Relaxed structures: Im-3m Ta(110) on P4/mmm FePd(101)

5 cells of Ta(110) on 3 of FePd(101), with [1-1-3] along [1-1-1]; the film is strained by +0.4% and −3.3% in the plane and +1.6% along its normal. The learned potential PET-MAD placed the film on the substrate, for up to three pairs of terminations. DFT then relaxed up to 6 Å on each side of the interface, with the rest of the substrate held and the rest of the film rigid, and the same atoms of each slab alone.

The interface (Fe18Pd18Ta25), relaxed in r2SCAN+rVV10:
61
Lattice="2.6999 4.5977 0 -5.3998 4.5977 0 0 0 35.84" pbc="T T F"
Fe 0 1.268 6.62
Pd -4.05 3.567 6.62
Pd -1.35 3.567 6.62
Pd 1.35 3.567 6.62
Fe -2.7 5.866 6.62
Fe 0 5.866 6.62
Fe -2.7 2.853 8.806
Fe 0 2.853 8.806
Pd -4.05 5.152 8.806
Pd -1.35 5.152 8.806
Pd 1.35 5.152 8.806
Fe -2.7 7.451 8.806
Pd -1.35 2.14 10.991
Fe -2.7 4.439 10.991
Fe 0 4.439 10.991
Pd -4.05 6.738 10.991
Pd -1.35 6.738 10.991
Fe -2.7 9.037 10.991
Fe 0.018 1.419 13.17
Pd -4.034 3.736 13.185
Pd -1.341 3.717 13.173
Pd 1.364 3.715 13.162
Fe -2.682 6.036 13.184
Fe 0 6.021 13.18
Fe 0.023 2.941 15.332
Pd -1.343 5.3 15.34
Pd 1.372 5.27 15.325
Fe -2.676 2.97 15.399
Pd -4.018 5.328 15.377
Fe -2.616 7.589 15.395
Fe -0.066 4.38 17.333
Fe -2.743 4.427 17.512
Fe -5.324 4.558 17.497
Pd -1.268 2.121 17.615
Pd -1.254 6.715 17.7
Pd -3.918 6.908 17.675
Ta 0.379 4.607 19.842
Ta 0.293 1.771 19.93
Ta -2.385 2.782 19.932
Ta -2.371 5.492 19.922
Ta -2.376 8.216 19.905
Ta -1.012 3.659 22.244
Ta 1.653 5.487 22.233
Ta -3.727 4.57 22.259
Ta -1.04 6.413 22.265
Ta -3.737 7.316 22.264
Ta 0.316 1.81 24.614
Ta -2.384 2.729 24.614
Ta 0.316 4.568 24.614
Ta -2.384 5.488 24.614
Ta -2.384 8.246 24.614
Ta -1.035 0.891 27.006
Ta -1.035 3.65 27.006
Ta -3.735 4.569 27.006
Ta -1.035 6.408 27.006
Ta -3.735 7.328 27.006
Ta 0.314 1.808 29.25
Ta -2.386 2.728 29.25
Ta 0.314 4.567 29.25
Ta -2.386 5.486 29.25
Ta -2.386 8.245 29.25

The strained slab of Im-3m Ta(110) alone (Ta25), relaxed in r2SCAN+rVV10:
25
Lattice="2.6999 4.5977 0 -5.3998 4.5977 0 0 0 22.4" pbc="T T F"
Ta 0.627 1.521 6.564
Ta -2.074 2.44 6.564
Ta 0.627 4.279 6.564
Ta -2.073 5.199 6.564
Ta -2.074 7.957 6.564
Ta -0.723 3.359 8.83
Ta -3.423 4.279 8.83
Ta 1.977 5.198 8.83
Ta -0.723 6.118 8.83
Ta -3.423 7.037 8.83
Ta 0.627 1.52 11.201
Ta -2.073 2.439 11.201
Ta 0.627 4.278 11.201
Ta -2.073 5.198 11.201
Ta -2.073 7.956 11.201
Ta -0.724 3.36 13.593
Ta -3.424 4.279 13.593
Ta 1.976 5.199 13.593
Ta -0.724 6.118 13.593
Ta -3.424 7.038 13.593
Ta 0.625 1.518 15.837
Ta -2.075 2.438 15.837
Ta 0.625 4.277 15.837
Ta -2.075 5.196 15.837
Ta -2.075 7.955 15.837
